Relaxed crystal structures

Na2BaGeTe4 (I-42m), relaxed in r2SCAN+rVV10:
{"group": "I-42m", "cell": {"a": 7.843, "c": 8.375}, "sites": [["Na", "4c", 0, 0.5, 0], ["Ba", "2a", 0, 0, 0], ["Ge", "2b", 0, 0, 0.5], ["Te", "8i", 0.1957, 0.1957, 0.327]]}

Tl2PbGeTe4 (I-42m), relaxed in r2SCAN+rVV10:
{"group": "I-42m", "cell": {"a": 8.342, "c": 7.612}, "sites": [["Tl", "4c", 0, 0.5, 0], ["Pb", "2a", 0, 0, 0], ["Ge", "2b", 0, 0, 0.5], ["Te", "8i", 0.1814, 0.1814, 0.2993]]}

Tl2CaGeTe4 (I-42m), relaxed in r2SCAN+rVV10:
{"group": "I-42m", "cell": {"a": 8.292, "c": 7.586}, "sites": [["Tl", "4c", 0, 0.5, 0], ["Ca", "2a", 0, 0, 0], ["Ge", "2b", 0, 0, 0.5], ["Te", "8i", 0.1806, 0.1806, 0.2961]]}

Tl3GaTe4 (I-42m), relaxed in r2SCAN+rVV10:
{"group": "I-42m", "cell": {"a": 8.474, "c": 7.119}, "sites": [["Tl", "4c", 0, 0.5, 0], ["Tl", "2a", 0, 0, 0], ["Ga", "2b", 0, 0, 0.5], ["Te", "8i", 0.1771, 0.1771, 0.2741]]}

Tl2AgSbTe4 (I-42m), relaxed in r2SCAN+rVV10:
{"group": "I-42m", "cell": {"a": 8.49, "c": 7.07}, "sites": [["Tl", "4c", 0, 0.5, 0], ["Ag", "2a", 0, 0, 0], ["Sb", "2b", 0, 0, 0.5], ["Te", "8i", 0.1819, 0.1819, 0.2598]]}

HgIn2GeTe4 (I-42m), relaxed in r2SCAN+rVV10:
{"group": "I-42m", "cell": {"a": 8.256, "c": 7.094}, "sites": [["In", "4c", 0, 0.5, 0], ["Hg", "2a", 0, 0, 0], ["Ge", "2b", 0, 0, 0.5], ["Te", "8i", 0.1801, 0.1801, 0.2753]]}
